Relaxed point defects in Na3ErV2O8 (P21/c)

Each is one defect in a periodic cell, named by the atoms that it adds and removes. Nearby atoms may have rearranged, and its site needn't be the most stable one. Unless it was free, the lattice is the bulk crystal's, which may come from another functional.

Ni in place of one Na atom (Er8Na23NiO64V16, charge +1, atomic moments summing to 2 μB), relaxed in r2SCAN:
112
Lattice="0.3869 9.7011 7.142 -0.3869 9.7011 -7.142 -10.543 0 7.1592" pbc="T T T"
O -0.606 8.446 -5.55
O -1.975 10.951 -3.816
O -3.883 8.382 -3.343
O -1.25 8.342 -2.262
Na -0.138 6.197 -2.124
Na -0.164 15.893 -2.122
V -2.913 7.914 -1.992
O -5.187 11.075 -1.861
O -3.167 6.207 -1.732
Na -2.73 11.057 -1.479
O -1.652 13.178 -1.404
O -1.664 3.473 -1.348
O -3.467 8.752 -0.654
O -4.57 13.292 -0.223
Er -2.744 4.862 -0.009
Ni -10.926 9.702 0.017
Na -0.003 9.689 -0.009
Na -5.357 9.753 0.039
Er -2.738 14.538 -0.033
O -0.88 15.776 0.146
O -6.355 6.113 0.228
O -0.939 6.181 0.204
O -1.678 0.894 0.603
O -7.321 10.651 0.607
O -1.898 10.677 0.703
O -3.779 15.886 1.433
O -3.783 6.129 1.494
Na -8.117 8.319 1.47
Na -2.7 8.329 1.5
V 0.008 16.376 1.486
Na -2.745 18.048 1.502
V -5.46 6.603 1.623
V -0.021 6.644 1.592
V -5.463 16.316 1.618
O -2.288 3.422 1.693
O -7.78 13.144 1.743
O -2.304 13.213 1.728
O -5.644 8.327 1.848
V -2.436 1.707 1.913
O -0.258 8.354 1.902
O -9.707 10.933 1.944
V -8.015 11.422 1.914
V -2.529 11.505 2.012
O -4.091 1.202 2.059
Na -5.258 3.407 2.061
Na -5.304 13.169 2.071
O -4.206 11.048 2.164
O -6.112 5.824 2.947
O -0.628 5.794 2.9
O -6.06 15.489 2.943
O -0.616 15.654 2.861
O -7.18 10.88 3.323
O -1.623 11.038 3.413
Na -2.666 14.756 3.409
Na -2.628 4.945 3.474
Er -10.683 9.676 3.532
Er -5.27 9.699 3.576
Er 0.142 9.722 3.622
Na -7.874 4.642 3.744
O -8.917 8.361 3.741
Na -7.916 14.453 3.68
O -3.362 8.517 3.829
O -4.483 3.908 4.21
O -4.429 13.575 4.207
O -9.925 3.745 4.294
O -9.914 13.604 4.255
O -6.333 8.35 4.991
Na -5.235 6.227 5.083
V -8.01 7.892 5.141
Na -5.285 15.989 5.091
O -6.448 18.198 5.096
V -2.526 7.976 5.239
O -0.835 8.464 5.206
V -8.103 17.693 5.242
O -10.282 11.042 5.252
O -4.896 11.072 5.305
O -8.235 6.184 5.425
O -2.762 6.254 5.411
V -5.079 3.081 5.536
V -5.081 12.795 5.53
O -8.253 15.978 5.461
V -10.52 12.752 5.563
Na -7.796 1.352 5.65
V -10.549 3.022 5.669
O -6.762 3.512 5.722
Na -7.842 11.069 5.656
Na -2.424 11.078 5.684
O -6.758 13.269 5.66
O -8.639 8.72 6.451
O -3.219 8.748 6.545
O -8.861 18.506 6.551
O -9.603 13.218 6.95
O -4.186 13.286 6.925
O -9.661 3.623 7.009
Na -5.186 9.643 7.113
Er -7.803 4.86 7.186
Er -7.797 14.537 7.162
O -5.971 6.106 7.376
O -7.073 10.646 7.81
O -8.877 15.926 8.502
O -8.89 6.22 8.558
Na -7.812 8.342 8.634
O -7.373 13.192 8.885
O -5.352 8.322 9.016
V -7.627 11.486 9.147
Na -10.379 3.506 9.277
Na -10.402 13.201 9.279
O -9.289 11.058 9.419
O -6.655 11.019 10.498
Er -4.883 9.7 10.719
O -8.564 8.449 10.971
O -9.934 10.953 12.705

Ni in place of one Na atom (Er8Na23NiO64V16, charge +3, atomic moments summing to 1.8 μB), loosely relaxed in r2SCAN:
112
Lattice="0.3869 9.7011 7.142 -0.3869 9.7011 -7.142 -10.543 0 7.1592" pbc="T T T"
O -0.647 8.558 -5.759
O -1.988 10.838 -3.957
Er -5.672 9.704 -3.539
O -3.91 8.405 -3.254
Na -0.149 6.202 -2.161
O -1.259 8.391 -2.197
Na -0.184 15.798 -2.179
V -2.916 7.923 -1.926
O -5.182 11.07 -1.843
O -3.162 6.208 -1.715
Na -2.726 11.071 -1.538
O -1.656 13.187 -1.426
O -1.661 3.454 -1.335
O -3.469 8.729 -0.569
Na -0.18 9.498 -0.167
O -4.575 13.291 -0.223
Er -2.747 4.858 -0.014
Er -2.753 14.531 -0.047
O -0.878 15.766 0.097
O -0.926 6.149 0.157
Na -5.279 9.891 0.176
O -6.378 6.15 0.261
O -1.911 10.722 0.645
O -7.405 10.556 0.673
Na -8.044 8.308 1.428
O -3.796 15.855 1.449
V 0 16.444 1.388
O -3.778 6.08 1.525
V -5.448 6.596 1.649
V -0.042 6.62 1.558
Na -2.773 8.307 1.595
V -5.473 16.309 1.644
O -2.284 3.34 1.655
O -7.7 13.153 1.721
O -2.303 13.238 1.719
Na -2.777 17.949 1.665
V -2.41 1.632 1.786
O -5.549 8.318 1.9
O -0.352 8.322 1.883
O -4.053 1.119 1.959
V -7.974 11.45 1.984
V -2.532 11.527 1.972
Na -5.262 3.424 2.067
O -4.2 11.043 2.148
Na -5.289 13.194 2.084
O -9.658 11.086 2.175
O -0.633 5.724 2.849
O -0.667 15.871 2.81
O -6.112 5.82 2.97
O -6.043 15.487 2.99
O -7.09 10.946 3.378
O -1.605 11.058 3.357
Na -2.67 14.784 3.403
Na -2.646 4.945 3.455
Er -10.649 9.668 3.537
Er 0.096 9.695 3.545
Er -5.25 9.713 3.63
O -8.928 8.313 3.656
Na -7.859 14.382 3.725
Na -7.86 4.593 3.775
O -3.278 8.625 3.96
O -4.477 3.902 4.205
O -4.41 13.555 4.219
O -9.943 3.681 4.31
O -9.898 13.612 4.289
O -6.353 8.319 4.947
Na -5.247 6.233 5.107
V -8.028 7.871 5.081
Na -5.293 16.031 5.138
O -6.579 18.25 5.099
O -10.331 11.033 5.24
V -8.202 17.688 5.22
V -2.484 7.996 5.348
O -8.25 6.173 5.412
O -2.712 6.272 5.397
O -0.772 8.554 5.367
O -4.859 11.074 5.354
V -5.076 3.079 5.535
Na -2.456 11.135 5.524
V -5.083 12.798 5.549
O -8.275 15.988 5.463
V -10.524 12.743 5.578
Na -7.752 1.36 5.684
V -10.56 2.977 5.692
O -6.756 3.513 5.718
Na -7.862 11.042 5.701
O -6.759 13.277 5.665
O -8.678 8.735 6.361
O -9.056 18.502 6.555
O -3.201 8.663 6.687
Ni 0.239 9.587 6.927
O -4.204 13.307 6.943
O -9.653 3.561 7.015
O -9.607 13.196 6.97
Er -7.806 4.854 7.185
Na -5.066 9.763 7.248
Er -7.799 14.526 7.178
O -5.995 6.112 7.41
O -1.224 10.571 7.529
O -7.06 10.62 7.838
O -8.907 6.242 8.52
Na -7.786 8.342 8.511
O -8.902 15.958 8.457
O -7.38 13.188 8.885
O -5.342 8.313 9.059
V -7.613 11.48 9.165
Na -10.361 3.501 9.317
Na -10.391 13.132 9.257
O -9.265 11.038 9.469
O -6.621 11.061 10.513
O -8.639 8.377 10.939
O -9.958 10.865 12.7

Ni in place of one Na atom (Er8Na23NiO64V16, charge -1), relaxed in r2SCAN:
112
Lattice="0.3869 9.7011 7.142 -0.3869 9.7011 -7.142 -10.543 0 7.1592" pbc="T T T"
O -0.629 8.327 -5.251
O -1.976 11.07 -3.673
Er -0.215 9.719 -3.527
O -3.852 8.345 -3.349
Ni -3.467 11.189 -2.647
Na -0.186 6.171 -2.102
O -1.233 8.344 -2.108
Na -0.188 15.892 -2.066
V -2.922 7.909 -1.953
O -5.14 11.066 -1.86
O -3.086 6.176 -1.751
O -1.598 13.35 -1.491
O -1.637 3.458 -1.307
O -3.578 8.58 -0.579
Na -0.224 9.491 -0.187
O -4.553 13.328 -0.171
Er -2.723 4.862 0.021
Er -2.689 14.515 0.015
Na -10.875 9.754 0.112
O -0.856 6.084 0.218
O -6.377 6.186 0.16
Na -5.167 9.98 0.187
O -0.9 15.858 0.218
O -7.318 10.643 0.718
O -1.906 0.879 0.846
O -1.88 10.492 0.907
O -3.815 6.189 1.418
O -3.76 15.858 1.45
Na -8.12 8.35 1.478
Na -2.688 8.274 1.544
Na -2.665 18.013 1.472
V 0.04 6.575 1.611
V -5.478 6.675 1.557
V -5.444 16.306 1.574
V 0.016 16.33 1.6
O -2.24 13.14 1.724
O -2.403 3.477 1.757
O -5.678 8.385 1.846
O -7.728 13.164 1.759
O -0.21 8.283 1.857
V -7.983 11.456 2.022
V -2.662 1.779 2.065
Na 0.111 3.393 2.096
Na -5.275 3.56 2.085
V -2.534 11.448 2.091
Na -5.321 13.19 2.099
O -9.663 10.995 2.152
O -4.237 11.058 2.196
O -0.589 5.739 2.92
O -6.144 5.868 2.862
O -6.077 15.507 2.9
O -0.588 15.464 2.9
O -7.114 10.952 3.425
O -1.7 11.015 3.546
Na -8.066 14.65 3.494
Na -2.618 14.656 3.458
Na -7.985 4.816 3.6
Er -5.272 9.701 3.628
Er 0.144 9.725 3.559
Na -2.426 4.683 3.735
O -8.935 8.409 3.804
O -3.464 8.402 3.796
O -4.537 4.084 4.245
O -9.851 13.522 4.206
O -4.47 13.611 4.205
O -9.926 3.888 4.293
O -6.375 18.051 4.901
Na -5.216 6.255 5.006
O -0.872 8.347 4.98
O -6.36 8.355 5.008
Na -5.22 15.983 5.032
V -8.031 7.902 5.183
V -2.543 7.926 5.183
V -8.036 17.639 5.155
O -10.255 11.052 5.348
O -4.814 11.084 5.33
O -8.244 6.181 5.432
O -8.288 15.923 5.409
V -5 3.129 5.55
O -2.77 6.222 5.457
V -10.508 12.773 5.549
V -5.069 12.801 5.543
V -10.514 3.042 5.615
Na -7.796 1.317 5.71
Na -7.874 11.056 5.736
O -6.745 13.211 5.737
O -6.715 3.431 5.772
Na -2.371 11.056 5.825
O -8.665 8.703 6.509
O -3.146 8.769 6.499
O -8.598 18.468 6.5
O -9.622 13.313 6.937
O -4.175 13.339 6.914
O -9.593 3.523 6.997
Er -7.773 4.805 7.147
Er -7.794 14.57 7.139
O -5.947 6.084 7.33
Na -5.008 9.833 7.258
O -7.049 10.617 7.86
O -8.82 6.148 8.606
Na -7.792 8.354 8.63
O -8.85 15.911 8.564
O -7.346 13.193 8.875
O -5.301 8.313 8.954
O -3.985 11.02 9.087
V -7.611 11.488 9.177
Na -10.379 13.204 9.267
O -9.291 11.11 9.4
O -6.699 10.99 10.554
Er -4.862 9.698 10.671
O -8.575 8.452 10.933
O -9.897 11.035 12.489

Ni in place of one Na atom (Er8Na23NiO64V16, atomic moments summing to 1 μB), loosely relaxed in r2SCAN:
112
Lattice="0.3869 9.7011 7.142 -0.3869 9.7011 -7.142 -10.543 0 7.1592" pbc="T T T"
O -0.54 8.466 -5.514
O -2.021 10.961 -3.752
O -3.866 8.39 -3.359
O -1.256 8.369 -2.209
Na -0.154 6.198 -2.127
Na -0.155 15.881 -2.136
V -2.922 7.927 -1.986
O -5.201 11.063 -1.843
O -3.157 6.216 -1.728
Na -2.749 11.065 -1.462
O -1.663 13.203 -1.409
O -1.665 3.466 -1.334
O -3.521 8.754 -0.659
O -4.57 13.291 -0.229
Er -2.738 4.856 0.002
Na -5.478 9.691 0.003
Na -0.001 9.693 -0.006
Er -2.737 14.549 -0.018
O -0.918 15.833 0.147
O -6.362 6.108 0.218
O -0.911 6.148 0.172
O -1.617 0.889 0.676
O -7.428 10.611 0.71
O -1.899 10.679 0.68
Na -8.207 8.384 1.441
O -3.776 15.893 1.442
Na -2.7 18.055 1.419
O -3.799 6.161 1.459
Na -2.705 8.332 1.488
V 0.011 16.404 1.485
V -5.481 6.609 1.617
V -0.013 6.624 1.569
V -5.459 16.328 1.62
O -2.297 3.426 1.698
O -7.669 13.209 1.738
O -2.305 13.204 1.743
O -5.717 8.324 1.85
V -2.439 1.703 1.935
O -0.247 8.332 1.855
O -4.108 1.181 2.033
Na -5.262 3.399 2.046
V -7.963 11.51 2.028
V -2.522 11.487 2.005
Na -5.271 13.183 2.094
O -4.196 11.034 2.153
O -9.632 11.166 2.29
O -6.113 5.793 2.931
O -0.636 5.766 2.866
O -0.607 15.664 2.861
O -6.051 15.529 2.963
O -7.054 11.007 3.406
O -1.622 10.977 3.393
Na -2.639 14.754 3.425
Na -2.6 4.874 3.511
Er -10.718 9.718 3.539
Er -5.27 9.7 3.577
Er 0.177 9.681 3.615
Na -7.94 14.523 3.642
Na -7.901 4.644 3.73
O -3.487 8.392 3.748
O -8.917 8.422 3.761
O -4.49 3.869 4.191
O -4.428 13.605 4.223
O -9.934 3.734 4.292
O -9.905 13.629 4.286
O -0.907 8.23 4.863
O -6.343 8.365 5.001
Na -5.27 6.215 5.061
V -8.017 7.911 5.148
V -2.577 7.889 5.125
Na -5.282 15.998 5.108
O -6.433 18.219 5.123
V -8.103 17.696 5.219
O -10.293 11.064 5.3
O -4.824 11.075 5.304
O -8.236 6.195 5.411
O -2.872 6.189 5.416
V -5.082 3.071 5.535
V -5.061 12.79 5.537
O -8.245 15.972 5.455
V -10.528 12.772 5.584
Na -7.842 1.345 5.737
V -10.552 2.996 5.668
O -6.765 3.506 5.712
Na -2.335 11.016 5.713
Na -7.835 11.066 5.667
O -6.742 13.238 5.695
O -3.111 8.787 6.444
O -8.639 8.719 6.474
O -8.924 18.51 6.478
O -4.179 13.291 6.936
O -9.622 3.565 7.006
O -9.63 13.25 6.981
Na -5.063 9.703 7.148
Ni 0.388 9.7 7.139
Er -7.804 4.85 7.172
Er -7.804 14.543 7.152
O -5.971 6.107 7.383
O -7.019 10.644 7.814
O -8.876 15.934 8.487
O -8.877 6.194 8.563
Na -7.792 8.333 8.616
O -7.385 13.183 8.881
O -5.339 8.336 8.998
V -7.618 11.472 9.141
Na -10.386 3.512 9.286
Na -10.388 13.2 9.281
O -9.284 11.031 9.365
O -6.674 11.01 10.514
Er -4.884 9.7 10.719
O -8.519 8.438 10.906
O -10.002 10.932 12.667

Ni in place of one Na atom (Er8Na23NiO64V16, charge +2, atomic moments summing to 1 μB), relaxed in r2SCAN:
112
Lattice="0.3869 9.7011 7.142 -0.3869 9.7011 -7.142 -10.543 0 7.1592" pbc="T T T"
O -0.642 8.547 -5.763
O -1.989 10.845 -3.95
Er -5.674 9.698 -3.54
O -3.913 8.394 -3.275
Na -0.153 6.211 -2.156
O -1.264 8.39 -2.212
Na -0.189 15.779 -2.18
V -2.922 7.923 -1.939
O -5.181 11.067 -1.845
O -3.16 6.208 -1.719
Na -2.717 11.064 -1.533
O -1.651 13.184 -1.419
O -1.659 3.466 -1.337
O -3.481 8.736 -0.593
Na -0.176 9.499 -0.168
O -4.578 13.277 -0.207
Er -2.753 4.863 -0.008
Er -2.757 14.524 -0.046
O -0.871 15.751 0.101
O -6.381 6.156 0.248
O -0.931 6.154 0.155
Na -5.261 9.908 0.191
O -7.368 10.578 0.692
O -1.9 10.714 0.661
Na -8.061 8.333 1.412
O -3.788 15.858 1.443
V 0.004 16.435 1.391
O -3.784 6.083 1.523
V -5.456 6.597 1.645
V -0.043 6.62 1.557
Na -2.777 8.314 1.573
V -5.468 16.31 1.636
Na -2.778 17.971 1.635
O -2.286 3.352 1.657
O -7.706 13.163 1.733
O -2.296 13.238 1.721
V -2.423 1.64 1.794
O -5.556 8.321 1.899
O -0.354 8.323 1.882
O -4.072 1.133 1.974
V -7.965 11.456 1.996
V -2.526 11.526 1.977
Na -5.245 3.419 2.075
Na -5.28 13.202 2.101
O -4.194 11.045 2.156
O -9.649 11.075 2.17
O -0.634 5.727 2.846
O -0.656 15.859 2.814
O -6.127 5.815 2.954
O -6.049 15.485 2.969
Na -2.643 4.937 3.449
O -7.085 10.961 3.398
O -1.6 11.062 3.37
Na -2.667 14.796 3.392
Er -10.653 9.672 3.528
Er 0.093 9.69 3.547
Er -5.25 9.718 3.629
O -8.937 8.312 3.655
Na -7.86 14.39 3.729
Na -7.859 4.59 3.78
O -3.28 8.612 3.94
O -4.475 3.909 4.224
O -4.385 13.561 4.235
O -9.941 3.687 4.306
O -9.893 13.596 4.285
O -6.358 8.32 4.933
Na -5.251 6.235 5.093
V -8.03 7.872 5.078
Na -5.303 16.029 5.123
O -6.578 18.236 5.084
O -10.338 11.026 5.241
V -8.206 17.68 5.213
V -2.493 7.989 5.337
O -8.249 6.172 5.411
O -2.692 6.26 5.384
O -0.789 8.562 5.371
O -4.854 11.073 5.359
V -5.078 3.076 5.544
Na -2.445 11.133 5.535
O -8.29 15.978 5.467
V -10.521 12.737 5.578
V -5.071 12.8 5.551
Na -7.752 1.325 5.712
V -10.561 2.988 5.69
O -6.76 3.503 5.729
Na -7.854 11.042 5.707
O -6.748 13.284 5.664
O -8.678 8.733 6.36
O -9.033 18.521 6.524
O -3.239 8.637 6.666
Ni 0.235 9.595 6.929
O -9.654 3.571 7.015
O -9.596 13.189 6.967
O -4.198 13.3 6.955
Er -7.797 4.859 7.191
Er -7.792 14.523 7.174
Na -5.049 9.792 7.271
O -5.984 6.113 7.392
O -1.265 10.562 7.559
O -7.059 10.62 7.85
O -8.907 6.246 8.513
Na -7.784 8.341 8.514
O -8.896 15.958 8.454
O -7.391 13.186 8.894
O -5.345 8.315 9.053
V -7.616 11.477 9.175
Na -10.362 3.493 9.317
Na -10.389 13.132 9.253
O -9.268 11.034 9.477
O -6.629 11.054 10.527
O -8.65 8.363 10.928
O -9.976 10.876 12.707

Ni in place of one Na atom (Er8Na23NiO64V16, charge +3), loosely relaxed in HSE06:
112
Lattice="0.3869 9.7011 7.142 -0.3869 9.7011 -7.142 -10.543 0 7.1592" pbc="T T T"
O -0.708 8.537 -5.863
O -1.979 10.83 -4.01
O -3.951 8.388 -3.229
O -1.294 8.396 -2.256
Na -0.16 6.237 -2.153
Na -0.157 15.706 -2.179
V -2.927 7.928 -1.93
O -5.199 11.083 -1.867
O -3.149 6.223 -1.705
Na -2.707 11.062 -1.533
O -1.628 13.192 -1.417
O -1.64 3.497 -1.343
O -3.447 8.737 -0.586
Na -0.168 9.5 -0.16
O -4.567 13.244 -0.207
Er -2.756 4.877 -0.004
Er -2.763 14.495 -0.026
O -0.869 15.714 0.094
O -0.934 6.167 0.193
Na -5.238 9.912 0.19
O -6.382 6.188 0.261
O -7.372 10.561 0.654
O -1.895 10.722 0.694
O -3.811 15.844 1.432
V -0.007 16.428 1.354
O -3.791 6.068 1.526
Na -8.024 8.3 1.454
O -2.284 3.315 1.641
V -5.445 6.598 1.646
V -0.041 6.624 1.576
Na -2.769 8.302 1.591
V -5.477 16.3 1.635
O -7.736 13.115 1.701
O -2.296 13.226 1.725
Na -2.781 17.926 1.728
V -2.412 1.62 1.758
O -5.506 8.31 1.925
O -0.338 8.322 1.914
V -7.982 11.416 1.941
O -4.042 1.123 1.968
V -2.518 11.526 1.991
Na -5.224 3.427 2.086
O -9.661 11.012 2.078
Na -5.294 13.182 2.104
O -4.167 11.036 2.188
O -0.653 15.879 2.772
O -0.623 5.741 2.855
O -6.122 5.824 2.934
O -6.056 15.474 2.948
O -7.117 10.908 3.336
O -1.587 11.078 3.374
Na -2.664 14.785 3.406
Na -2.623 4.928 3.46
Er -10.641 9.68 3.528
Er 0.116 9.746 3.509
Er -5.264 9.728 3.64
O -8.951 8.301 3.67
Na -7.868 14.372 3.711
Na -7.864 4.602 3.772
O -3.201 8.673 4.077
O -9.944 3.639 4.316
O -4.463 3.925 4.257
O -4.393 13.549 4.252
O -9.898 13.552 4.269
O -6.372 8.323 4.925
Na -5.28 6.228 5.097
V -8.033 7.872 5.078
Na -5.295 16.027 5.112
O -6.638 18.241 5.068
O -10.346 11.023 5.231
V -8.236 17.688 5.225
O -8.244 6.185 5.415
O -2.639 6.326 5.423
O -4.895 11.089 5.36
V -5.071 3.081 5.547
V -2.463 8.026 5.453
Na -2.494 11.221 5.503
O -8.305 16.007 5.473
O -0.683 8.662 5.565
V -10.515 12.727 5.565
V -5.079 12.811 5.558
Na -7.739 1.362 5.674
V -10.57 2.99 5.697
O -6.736 3.516 5.737
Na -7.851 11.057 5.686
O -6.737 13.311 5.668
O -8.67 8.724 6.346
O -9.087 18.554 6.547
O -3.248 8.614 6.747
Ni 0.205 9.584 6.881
O -9.578 13.193 6.924
O -4.189 13.295 6.94
O -9.665 3.586 6.988
Er -7.796 4.865 7.19
Er -7.775 14.529 7.178
Na -5.087 9.783 7.263
O -5.993 6.12 7.404
O -1.257 10.569 7.493
O -7.073 10.641 7.841
O -8.92 15.966 8.426
O -8.924 6.237 8.519
Na -7.778 8.324 8.503
O -7.395 13.181 8.886
O -5.344 8.294 9.064
V -7.614 11.483 9.155
Na -10.385 13.145 9.225
Na -10.362 3.478 9.296
O -9.262 11.039 9.45
O -6.64 11.046 10.492
Er -4.905 9.703 10.73
O -8.691 8.358 10.972
O -9.975 10.854 12.725

Ni in place of one Na atom (Er8Na23NiO64V16, charge +2, atomic moments summing to 1 μB), loosely relaxed in HSE06:
112
Lattice="0.3869 9.7011 7.142 -0.3869 9.7011 -7.142 -10.543 0 7.1592" pbc="T T T"
O -0.635 8.542 -5.768
O -1.983 10.853 -3.969
Er -5.672 9.699 -3.541
O -3.917 8.391 -3.261
Na -0.153 6.215 -2.153
O -1.281 8.394 -2.227
Na -0.193 15.791 -2.176
V -2.924 7.927 -1.941
O -5.188 11.08 -1.85
O -3.149 6.222 -1.716
Na -2.713 11.07 -1.54
O -1.635 13.189 -1.409
O -1.641 3.468 -1.329
O -3.471 8.728 -0.604
Na -0.178 9.497 -0.168
O -4.57 13.273 -0.224
Er -2.752 4.862 -0.011
Er -2.755 14.525 -0.044
O -0.878 15.755 0.118
O -0.935 6.157 0.171
Na -5.259 9.906 0.189
O -6.388 6.161 0.264
O -7.372 10.584 0.701
O -1.909 10.718 0.671
Na -8.061 8.327 1.417
O -3.808 15.856 1.431
V -0.002 16.433 1.39
O -3.801 6.077 1.509
V -5.458 6.595 1.644
V -0.046 6.616 1.558
Na -2.776 8.305 1.579
V -5.473 16.308 1.637
Na -2.78 17.967 1.633
O -2.29 3.333 1.653
O -7.714 13.15 1.728
O -2.304 13.223 1.716
V -2.417 1.633 1.79
O -5.548 8.308 1.904
O -0.34 8.31 1.887
O -4.051 1.132 1.984
V -7.959 11.451 1.994
V -2.522 11.521 1.976
Na -5.245 3.413 2.073
Na -5.28 13.193 2.097
O -4.176 11.04 2.168
O -9.629 11.068 2.179
O -0.627 5.733 2.836
O -0.649 15.864 2.801
O -6.118 5.823 2.943
O -6.044 15.492 2.958
O -7.081 10.964 3.382
O -1.595 11.061 3.352
Na -2.669 14.792 3.393
Na -2.64 4.935 3.45
Er -10.649 9.679 3.531
Er -5.251 9.72 3.63
Er 0.092 9.687 3.552
O -8.942 8.311 3.674
Na -7.862 14.391 3.727
Na -7.86 4.595 3.776
O -3.292 8.604 3.955
O -4.481 3.903 4.234
O -4.397 13.555 4.248
O -9.951 3.681 4.318
O -9.9 13.591 4.297
O -6.375 8.326 4.927
Na -5.251 6.243 5.101
V -8.033 7.876 5.081
Na -5.303 16.036 5.128
O -6.596 18.239 5.071
O -10.344 11.042 5.239
V -8.208 17.688 5.217
V -2.497 7.991 5.335
O -8.242 6.187 5.416
O -2.686 6.272 5.39
O -0.806 8.561 5.359
O -4.865 11.086 5.356
V -5.074 3.08 5.543
Na -2.446 11.136 5.532
O -8.283 15.998 5.47
V -10.519 12.743 5.578
V -5.069 12.804 5.553
Na -7.75 1.332 5.707
V -10.558 2.989 5.691
O -6.742 3.505 5.738
Na -7.854 11.05 5.704
O -6.732 13.29 5.68
O -8.67 8.728 6.351
O -9.033 18.523 6.518
O -3.235 8.633 6.65
Ni 0.235 9.595 6.928
O -4.193 13.295 6.941
O -9.652 3.567 6.998
O -9.593 13.188 6.951
Er -7.799 4.856 7.189
Er -7.796 14.526 7.177
Na -5.052 9.789 7.268
O -5.994 6.118 7.412
O -1.265 10.561 7.565
O -7.068 10.624 7.862
O -8.917 15.955 8.448
O -8.925 6.239 8.505
Na -7.786 8.333 8.52
O -7.399 13.172 8.888
O -5.337 8.303 9.058
V -7.614 11.474 9.175
Na -10.389 13.125 9.249
Na -10.358 3.486 9.315
O -9.249 11.027 9.488
O -6.622 11.057 10.508
O -8.649 8.361 10.947
O -9.983 10.88 12.713

Ni in place of one Na atom (Er8Na23NiO64V16, charge +1, atomic moments summing to 2 μB), relaxed in HSE06:
112
Lattice="0.3869 9.7011 7.142 -0.3869 9.7011 -7.142 -10.543 0 7.1592" pbc="T T T"
O -0.601 8.433 -5.541
O -1.973 10.956 -3.83
O -3.891 8.38 -3.325
O -1.269 8.348 -2.268
Na -0.14 6.204 -2.119
Na -0.169 15.901 -2.119
V -2.918 7.918 -1.99
O -5.194 11.089 -1.867
O -3.159 6.22 -1.726
Na -2.73 11.067 -1.483
O -1.634 13.183 -1.394
O -1.646 3.477 -1.341
O -3.462 8.749 -0.666
O -4.563 13.288 -0.239
Er -2.743 4.858 -0.01
Ni -10.926 9.702 0.018
Na -0.005 9.691 -0.009
Na -5.357 9.754 0.04
Er -2.737 14.539 -0.032
O -6.364 6.119 0.244
O -0.944 6.181 0.22
O -0.886 15.778 0.165
O -1.691 0.899 0.614
O -7.326 10.659 0.618
O -1.907 10.682 0.711
O -3.798 15.882 1.422
O -3.801 6.124 1.478
Na -8.117 8.313 1.478
Na -2.703 8.321 1.504
V 0.004 16.372 1.488
Na -2.749 18.041 1.51
V -5.463 6.601 1.623
V -0.025 6.64 1.592
V -5.467 16.313 1.619
O -2.293 3.407 1.692
O -7.787 13.134 1.738
O -2.312 13.2 1.723
V -2.435 1.704 1.914
O -5.637 8.314 1.853
O -0.25 8.34 1.904
V -8.009 11.421 1.914
O -9.687 10.931 1.963
V -2.527 11.502 2.009
O -4.075 1.2 2.073
Na -5.256 3.402 2.055
Na -5.303 13.162 2.067
O -4.189 11.044 2.174
O -6.105 5.83 2.934
O -0.621 5.797 2.888
O -6.052 15.494 2.934
O -0.606 15.656 2.851
O -7.171 10.887 3.309
O -1.617 11.038 3.394
Na -2.664 14.753 3.411
Na -2.629 4.947 3.472
Er -10.684 9.677 3.534
Er -5.271 9.699 3.577
Er 0.144 9.721 3.62
Na -7.877 4.645 3.743
Na -7.913 14.451 3.681
O -8.923 8.361 3.761
O -3.372 8.51 3.843
O -4.49 3.904 4.219
O -4.436 13.569 4.22
O -9.934 3.743 4.304
O -9.92 13.6 4.266
O -6.351 8.354 4.98
Na -5.237 6.235 5.086
V -8.014 7.897 5.145
Na -5.285 15.994 5.098
O -6.464 18.198 5.082
V -2.533 7.977 5.238
O -0.855 8.465 5.186
O -10.29 11.058 5.249
V -8.105 17.695 5.241
O -4.904 11.084 5.301
O -8.228 6.198 5.431
O -2.754 6.263 5.415
V -5.074 3.085 5.535
V -5.077 12.798 5.531
O -8.247 15.991 5.462
Na -7.792 1.359 5.643
V -10.516 12.759 5.562
V -10.545 3.026 5.666
O -6.743 3.515 5.732
Na -7.839 11.076 5.653
Na -2.423 11.084 5.677
O -6.74 13.274 5.676
O -8.633 8.715 6.443
O -3.214 8.739 6.535
O -8.848 18.5 6.542
O -9.597 13.218 6.934
O -4.178 13.279 6.91
O -9.656 3.62 6.989
Na -5.185 9.64 7.111
Er -7.803 4.859 7.185
Er -7.799 14.54 7.164
O -5.977 6.111 7.392
O -7.078 10.649 7.821
O -8.907 6.214 8.549
O -8.895 15.92 8.495
Na -7.812 8.332 8.638
O -7.381 13.18 8.88
O -5.346 8.309 9.021
V -7.621 11.482 9.145
Na -10.373 3.498 9.274
Na -10.4 13.193 9.274
O -9.269 11.052 9.425
O -6.648 11.021 10.48
Er -4.883 9.699 10.719
O -8.566 8.444 10.985
O -9.939 10.965 12.697
